Relaxed structures: TiN(001) on LiF(001) (rock salt structure)

The metal film is strained to fit the substrate, and the learned potential PET-MAD placed it. DFT then relaxed the substrate's upper half and the film's two nearest planes, with the rest of the film rigid.

The strained film alone (16 N and 16 Ti atoms), relaxed in r2SCAN+rVV10:
32
Lattice="2.8095 5.619 0 -5.619 2.8095 0 0 0 27.8971" pbc="T T F"
N -0.001 0.016 16.003
N -2.81 1.418 15.992
N 1.405 2.824 15.992
N -1.407 4.229 16.002
Ti -0.804 2.088 16.14
Ti -3.548 3.629 16.14
Ti 0.734 4.834 16.14
Ti -2.009 6.368 16.14
Ti -0.008 0.015 18.113
Ti -2.805 1.411 18.112
N -0.714 2.119 18.072
Ti 1.408 2.825 18.112
N -3.518 3.537 18.072
Ti -1.407 4.231 18.114
N 0.704 4.917 18.07
N -2.096 6.342 18.07
N -0.001 0.015 20.162
N -2.811 1.42 20.162
Ti -0.704 2.122 20.162
N 1.403 2.824 20.162
Ti -3.513 3.527 20.162
N -1.406 4.229 20.162
Ti 0.701 4.931 20.162
Ti -2.109 6.336 20.162
Ti -0.001 0.015 22.275
Ti -2.811 1.42 22.275
N -0.704 2.122 22.275
Ti 1.403 2.824 22.275
N -3.513 3.527 22.275
Ti -1.406 4.229 22.275
N 0.701 4.931 22.275
N -2.109 6.336 22.275

The substrate's slab alone (25 F and 25 Li atoms), relaxed in r2SCAN+rVV10:
50
Lattice="2.8095 5.619 0 -5.619 2.8095 0 0 0 27.8971" pbc="T T F"
F -1.405 1.407 5.5
F -4.215 4.216 5.5
F -1.405 4.216 5.5
F 1.404 4.216 5.5
F -1.405 7.026 5.5
Li 0 0.003 5.559
Li -2.809 2.812 5.559
Li 0 2.812 5.559
Li -2.809 5.622 5.559
Li 0 5.622 5.559
F 0 0.002 7.512
Li -1.404 1.407 7.5
F -2.809 2.812 7.512
F 0 2.811 7.512
Li -4.214 4.216 7.5
Li -1.404 4.216 7.5
Li 1.405 4.216 7.5
F -2.809 5.621 7.512
F 0 5.621 7.512
Li -1.404 7.026 7.5
Li 0 0 9.497
F -1.405 1.405 9.497
Li -2.81 2.809 9.497
Li 0 2.809 9.497
F -4.214 4.214 9.497
F -1.405 4.214 9.497
F 1.405 4.214 9.497
Li -2.809 5.619 9.497
Li 0 5.619 9.497
F -1.405 7.024 9.497
Li -1.408 1.402 11.489
F -2.812 2.807 11.477
F -0.003 2.807 11.477
Li -4.217 4.211 11.489
Li -1.407 4.211 11.489
Li 1.402 4.211 11.489
F -2.812 5.616 11.477
F -0.003 5.616 11.477
F 2.807 5.616 11.477
Li -1.407 7.021 11.489
Li -2.814 2.808 13.426
Li -0.004 2.808 13.426
Li -2.814 5.617 13.426
Li -0.004 5.617 13.426
Li 2.805 5.617 13.426
F -1.407 1.398 13.485
F -4.216 4.208 13.485
F -1.407 4.208 13.485
F 1.403 4.208 13.485
F -1.407 7.017 13.485

The strained film alone (16 N and 16 Ti atoms), relaxed in r2SCAN+rVV10:
32
Lattice="2.8095 5.619 0 -5.619 2.8095 0 0 0 27.8971" pbc="T T F"
N -1.304 4.146 15.845
N -4.114 5.55 15.845
N 0.1 6.955 15.845
N -2.709 8.36 15.845
Ti -0.602 2.038 15.983
Ti -3.412 3.442 15.983
Ti 0.803 4.847 15.983
Ti -2.007 6.252 15.983
N -0.602 2.038 17.917
N -3.412 3.442 17.917
N 0.803 4.847 17.917
N -2.007 6.252 17.917
Ti -1.305 4.145 17.955
Ti -4.114 5.55 17.955
Ti 0.1 6.955 17.955
Ti -2.709 8.359 17.955
Ti -0.603 2.038 20.007
Ti -3.412 3.442 20.007
N -1.305 4.145 20.007
Ti 0.802 4.847 20.007
N -4.114 5.549 20.007
Ti -2.007 6.252 20.007
N 0.1 6.954 20.007
N -2.71 8.359 20.007
N -0.603 2.038 22.12
N -3.412 3.442 22.12
Ti -1.305 4.145 22.12
N 0.802 4.847 22.12
Ti -4.114 5.549 22.12
N -2.007 6.252 22.12
Ti 0.1 6.954 22.12
Ti -2.71 8.359 22.12
